Relaxed surfaces of KAlTe2 (C2/c)

Miller indices refer to the conventional cell with roughly a = 11.7 Å, b = 11.7 Å, c = 16.1 Å, beta = 100.3°. A slab's termination, or an adsorbate's site, needn't be the most stable one. Unless it was free, the lattice is the bulk crystal's, which may come from another functional.

A (001) slab (8 Al, 8 K and 16 Te atoms), relaxed in r2SCAN+rVV10:
32
Lattice="8.2145 0 0 -0.0088 8.2144 0 0 0 29.4573" pbc="T T F"
Te 6.882 2.027 7.497
Te 6.962 6.144 7.544
K 3.248 6.149 8.482
K 3.289 2.026 8.657
Al 7.085 0.007 9.126
Al 7.08 4.057 9.112
Te 1.085 4.155 10.502
Te 1.074 8.128 10.531
Te 5.052 4.196 10.762
Te 5.055 8.086 10.789
Al 1.012 2.044 12.032
Al 5.151 2.043 12.194
K 7.228 6.118 12.796
K 3.027 6.131 12.941
Te 3.028 2.048 13.714
Te 7.246 2.076 13.733
Te 0.96 6.139 15.724
Te 5.177 6.167 15.743
K 5.178 2.084 16.516
K 0.978 2.096 16.661
Al 3.054 6.171 17.263
Al 7.193 6.17 17.426
Te 3.151 0.128 18.669
Te 3.154 4.018 18.695
Te 7.131 0.086 18.926
Te 7.12 4.059 18.955
Al 1.125 4.157 20.346
Al 1.12 8.207 20.331
K 4.916 6.188 20.8
K 4.958 2.065 20.975
Te 1.243 2.07 21.913
Te 1.323 6.188 21.961
